Relaxed structures: Pmn21 Ag3PS4(100) on I4/mmm Ca4Sb2O(001)

1 cell of Ag3PS4(100) on 2 of Ca4Sb2O(001), with [010] along [1-10]; the film is strained by +2.0% and −3.5% in the plane and +1.5% along its normal. The learned potential PET-MAD placed the film on the substrate, for up to three pairs of terminations. DFT then relaxed up to 6 Å on each side of the interface, with the rest of the substrate held and the rest of the film rigid, and the same atoms of each slab alone.

The interface (18 Ag, 24 Ca, 6 O, 6 P, 24 S and 12 Sb atoms), relaxed in r2SCAN+rVV10:
90
Lattice="4.679 4.679 0 -4.679 4.679 0 0 0 60.48" pbc="T T F"
Ca 0 0 7.028
Ca 0 4.679 7.028
Sb 2.336 2.341 7.264
Sb 2.336 7.02 7.264
O 0 4.677 9.497
O 0 9.356 9.497
Ca 0.001 2.338 9.555
Ca -2.341 4.676 9.554
Ca 2.338 4.676 9.554
Ca 0.001 7.017 9.555
Sb -2.339 2.34 11.821
Sb 2.339 2.339 11.821
Ca 0 0 12.244
Ca 0 4.679 12.244
Ca -2.339 2.34 14.998
Ca 2.339 2.339 14.998
Sb 0 0 15.42
Sb 0 4.679 15.42
O -2.339 2.34 17.684
Ca 0 2.339 17.684
O 2.339 2.339 17.684
Ca -2.339 4.679 17.684
Ca 2.339 4.679 17.684
Ca 0 7.019 17.684
Sb 0 0 19.948
Sb 0 4.679 19.948
Ca -2.339 2.34 20.37
Ca 2.339 2.339 20.37
Ca 0 0 23.124
Ca 0 4.679 23.124
Sb -2.339 2.34 23.546
Sb 2.339 2.339 23.546
O -0.001 0.003 25.549
Ca -0.02 2.307 25.803
Ca -2.374 4.66 25.793
Ca 2.376 4.704 25.799
Ca 0.024 7.057 25.789
O 0.002 4.684 25.917
Sb -2.344 2.353 28.064
Sb -2.306 7.006 28.064
Ca 0.01 4.688 28.301
Ca 0.026 9.299 28.998
Ag 1.759 2.66 30.618
S -0.637 1.705 31.185
S 0.803 8.146 31.713
P 4.166 4.834 32.465
S 2.205 4.083 32.609
Ag 0.632 6.089 33.015
Ag -2.443 6.798 34.057
S 0.035 0.768 34.373
S -1.021 4.814 34.577
Ag -1.797 2.385 34.75
S 0.901 6.931 36.212
S 1.468 3.492 36.274
P 0.12 5.014 36.288
Ag 3.873 4.177 36.442
S -1.052 4.835 37.985
Ag -2.131 2.518 38.113
Ag -2.547 6.773 38.334
S -0.193 0.988 38.432
S 2.329 3.799 40.127
P 4.251 4.518 40.127
Ag 0.276 5.349 40.128
S 1.022 7.762 40.128
S -0.189 0.99 41.822
Ag -2.541 6.773 41.923
Ag -2.13 2.515 42.143
S -1.052 4.832 42.272
S 1.519 3.573 43.962
Ag 3.956 4.337 43.96
P 0.113 5.05 43.962
S 0.863 6.96 43.959
S -1.052 4.835 45.652
Ag -2.131 2.518 45.78
Ag -2.547 6.773 46.001
S -0.193 0.988 46.098
S 2.329 3.799 47.794
P 4.251 4.518 47.794
Ag 0.276 5.349 47.795
S 1.022 7.762 47.794
S -0.18 1.053 49.453
Ag -2.004 2.676 49.741
Ag 2.01 2.277 49.841
S -1.025 4.997 50.013
Ag 3.669 4.124 51.166
S 0.866 7.104 51.46
P 0.08 5.202 51.775
S 1.415 3.677 52.031
Ag -2.411 3.601 52.878
S -1.043 5.402 53.45

The strained slab of Pmn21 Ag3PS4(100) alone (18 Ag, 6 P and 24 S atoms), relaxed in r2SCAN+rVV10:
48
Lattice="4.679 4.679 0 -4.679 4.679 0 0 0 35.84" pbc="T T F"
S -0.739 1.035 6.543
Ag 1.127 2.355 7.049
S 1.003 7.914 7.906
P 4.155 4.575 8.198
S 2.246 3.781 8.502
Ag 0.563 5.667 8.803
S -0.301 0.973 9.979
Ag -2.204 2.657 10.02
Ag 1.99 2.014 10.259
S -1.063 4.862 10.516
S 0.953 6.994 12.098
S 1.565 3.64 12.201
Ag 4.035 4.318 12.168
P 0.144 5.101 12.189
S -1.03 4.882 13.869
Ag -2.109 2.565 13.996
Ag -2.525 6.819 14.217
S -0.171 1.035 14.315
S 2.351 3.846 16.011
P 4.273 4.564 16.01
Ag 0.298 5.396 16.012
S 1.044 7.809 16.011
S -0.167 1.036 17.705
Ag -2.519 6.819 17.806
Ag -2.108 2.561 18.026
S -1.03 4.878 18.155
S 1.541 3.619 19.845
Ag 3.978 4.383 19.843
P 0.135 5.096 19.845
S 0.885 7.007 19.842
S -1.03 4.882 21.536
Ag -2.109 2.565 21.663
Ag -2.525 6.819 21.884
S -0.171 1.035 21.982
S 2.351 3.846 23.677
P 4.273 4.564 23.677
Ag 0.298 5.396 23.678
S 1.044 7.809 23.678
S -0.158 1.1 25.337
Ag -1.982 2.722 25.625
Ag 2.032 2.323 25.724
S -1.003 5.044 25.896
Ag 3.691 4.171 27.049
S 0.887 7.151 27.343
P 0.102 5.248 27.659
S 1.436 3.724 27.915
Ag -2.389 3.648 28.762
S -1.021 5.449 29.333
